Relaxed surfaces of RaCdO2 (I4/mcm)

Miller indices refer to the conventional cell with roughly a = 6.4 Å, c = 7.4 Å. A slab's termination, or an adsorbate's site, needn't be the most stable one. Unless it was free, the lattice is the bulk crystal's, which may come from another functional.

A (112) slab (8 Cd, 16 O and 8 Ra atoms), relaxed in r2SCAN with the first 14 atoms held:
32
Lattice="5.8605 0 0 0 9.058 0 0 0 27.1451" pbc="T T F"
Ra 5.82 0 12.135
Cd 2.889 2.264 12.135
Ra 5.82 4.529 12.135
O 2.889 4.744 12.135
Cd 2.889 6.793 12.135
O 2.889 8.843 12.135
O 4.474 2.264 13.436
O 4.805 6.793 13.709
Ra 3.459 0 15.01
O 0.529 0.215 15.01
Cd 0.529 2.264 15.01
O 0.529 4.314 15.01
Ra 3.459 4.529 15.01
Cd 0.529 6.793 15.01
O 3.401 6.793 8.428
Ra 2.373 4.646 9.275
Cd 5.214 6.793 9.28
Ra 2.373 8.941 9.275
O 5.118 0.267 9.432
Cd 5.323 2.264 9.436
O 5.118 4.262 9.432
O 1 6.793 10.511
O 1.351 2.264 10.789
O 2.068 6.793 16.356
O 2.418 2.264 16.634
O 4.161 4.796 17.713
Cd 3.956 6.793 17.709
O 4.161 8.791 17.713
Ra 1.045 0.117 17.87
Cd 4.065 2.264 17.865
Ra 1.045 4.412 17.87
O 0.017 2.264 18.717

A (103) slab (20 Cd, 40 O and 20 Ra atoms), relaxed in r2SCAN with the first 26 atoms held:
80
Lattice="10.7886 0 0 -3.8025 12.2326 0 0 0 27.4818" pbc="T T F"
Cd 5.416 1.684 12.007
Cd 3.515 7.8 12.007
O 3.695 2.667 12.53
O 1.794 8.783 12.53
Ra 8.909 2.77 12.585
O 2.475 5.641 12.639
Ra 7.008 8.886 12.585
O 0.573 11.757 12.639
Cd 1.614 3.855 13.163
Cd -0.287 9.972 13.163
O 0.753 2.07 13.686
Ra 5.107 4.941 13.741
O -1.148 8.186 13.686
Ra 3.206 11.057 13.741
O -0.467 5.044 13.796
O -2.369 11.16 13.796
Cd 8.6 6.027 14.319
Cd 6.699 12.143 14.319
O 8.78 0.894 14.842
O 6.879 7.01 14.842
Ra 3.206 0.996 14.897
Ra 1.304 7.113 14.897
O 7.559 3.868 14.952
O 5.658 9.984 14.952
Cd 6.699 2.082 15.475
Cd 4.797 8.199 15.475
Ra 0.766 0.312 8.095
O 5.232 2.945 8.522
O 3.233 9.031 8.515
Cd 1.881 7.512 8.602
Cd 3.984 1.412 8.664
O -0.682 11.856 9.095
Ra 5.589 8.443 9.19
O 1.934 2.373 9.287
Ra 7.63 2.538 9.256
O 1.56 5.614 9.301
Cd 0.386 3.763 9.499
O 0.187 8.653 9.519
Cd -1.685 9.409 9.462
O 7.313 10.452 9.503
O 10.014 1.149 10.033
Ra 3.796 4.512 10.231
Ra 1.782 10.604 10.155
O 9.331 4.349 10.271
O 8.084 7.553 10.515
Cd 5.316 11.719 10.768
Cd 7.398 5.663 10.884
O 7.127 0.742 11.339
O 6.546 3.861 11.447
Ra -0.065 6.7 11.359
O 5.199 6.813 11.354
Ra 1.933 0.659 11.51
O 4.668 9.932 11.472
O 4.549 3.247 16.04
Ra -2.537 9.297 15.963
O 2.638 9.31 16.006
O 5.83 0.325 16.142
Ra -0.51 3.228 16.132
O 3.959 6.445 16.123
Cd 2.819 4.235 16.605
Cd 1.076 10.403 16.699
O 1.177 5.394 16.998
O 1.994 2.058 17.181
Ra 6.484 5.321 17.292
Ra 4.568 11.469 17.273
O -0.59 11.291 17.437
O 8.927 4.663 17.949
O 0.122 8.236 17.919
Cd 0.816 0.535 17.965
Cd -0.792 6.373 17.999
O 9.587 1.399 18.185
Ra 4.459 1.563 18.236
O 7.281 10.749 18.189
Ra 2.644 7.5 18.27
O 7.878 7.806 18.397
Cd 6.153 8.789 18.815
Cd 8.205 2.747 18.872
O 4.255 9.352 18.949
O 6.228 3.203 18.953
Ra -1.376 9.732 19.373

A (001) slab (12 Cd, 24 O and 12 Ra atoms), relaxed in r2SCAN with the first 20 atoms held:
48
Lattice="9.058 0 0 0 9.058 0 0 0 27.0782" pbc="T T F"
Ra 0 0 11.679
Ra 4.529 0 11.679
Ra 0 4.529 11.679
Ra 4.529 4.529 11.679
O 6.793 0.215 13.539
O 0.215 2.264 13.539
Cd 2.264 2.264 13.539
O 4.314 2.264 13.539
Cd 6.793 2.264 13.539
O 6.793 4.314 13.539
O 2.264 4.744 13.539
Cd 2.264 6.793 13.539
O 4.744 6.793 13.539
Cd 6.793 6.793 13.539
O 8.843 6.793 13.539
O 2.264 8.843 13.539
Ra 0 0 15.399
Ra 4.529 0 15.399
Ra 0 4.529 15.399
Ra 4.529 4.529 15.399
Ra 0 0 8.088
Ra 4.529 0 8.088
O 2.264 0.439 9.208
O 6.793 8.619 9.208
Cd 2.264 2.455 9.6
Cd 6.793 6.603 9.6
Cd 6.793 2.537 9.675
Cd 2.264 6.521 9.675
O 4.788 1.993 9.758
O 8.799 1.993 9.758
O 0.259 7.065 9.758
O 4.27 7.065 9.758
O 2.264 4.376 10.212
O 6.793 4.682 10.212
O 2.264 0.153 16.866
O 6.793 8.905 16.866
O 4.788 2.536 17.32
O 8.799 2.536 17.32
O 0.259 6.522 17.32
O 4.27 6.522 17.32
Cd 6.793 1.992 17.403
Cd 2.264 7.066 17.403
Cd 2.264 2.074 17.478
Cd 6.793 6.984 17.478
O 2.264 4.09 17.87
O 6.793 4.968 17.87
Ra 0 4.529 18.99
Ra 4.529 4.529 18.99

A (213) slab (12 Cd, 24 O and 12 Ra atoms), relaxed in r2SCAN with the first 17 atoms held:
48
Lattice="5.8605 0 0 -2.3605 13.8877 0 0 0 27.9282" pbc="T T F"
Cd 0.529 13.159 12.045
O 4.474 3.972 12.38
Ra 3.459 10.944 12.514
O 0.529 11.154 12.469
Cd 0.529 8.729 12.982
O 0.529 6.303 13.495
Ra 3.459 6.513 13.451
O 2.445 13.485 13.584
Cd 0.529 4.298 13.92
O 0.529 2.292 14.344
O 2.113 8.998 14.255
Ra 3.459 2.082 14.388
Cd -1.832 13.754 14.857
Ra 1.099 11.539 15.326
O -1.832 11.329 15.37
O 2.445 4.623 15.459
Cd 4.029 9.323 15.794
O 1.065 12.62 8.366
Ra 2.194 0.891 8.873
Cd 2.832 12.391 9.245
Ra 0.03 10.503 9.71
O 2.779 10.149 9.836
O 1.18 3.297 10.065
Cd 3.044 8.167 10.291
O -1.396 12.922 10.332
O 2.782 6.189 10.633
Ra 0.059 5.746 10.742
Cd 2.875 3.73 11.109
O 3.079 1.169 11.273
O -0.848 8.46 11.424
Ra -0.047 1.539 11.787
O 2.165 0.143 16.021
O 3.988 7.334 16.162
Ra 1.053 7.067 16.257
O 4.286 2.286 16.847
Cd 3.872 4.581 17.129
O 0.069 9.726 17.218
Ra 1.065 2.802 17.272
Cd 3.979 0.41 17.478
O -0.07 5.18 17.75
O 1.777 12.363 17.931
Ra -1.319 11.957 18.187
Cd 1.651 9.811 18.569
O 2.71 4.035 18.936
Ra 4.462 7.656 19.018
O 1.297 7.629 19.179
Cd 1.521 5.606 19.328
O 3.542 9.987 19.274
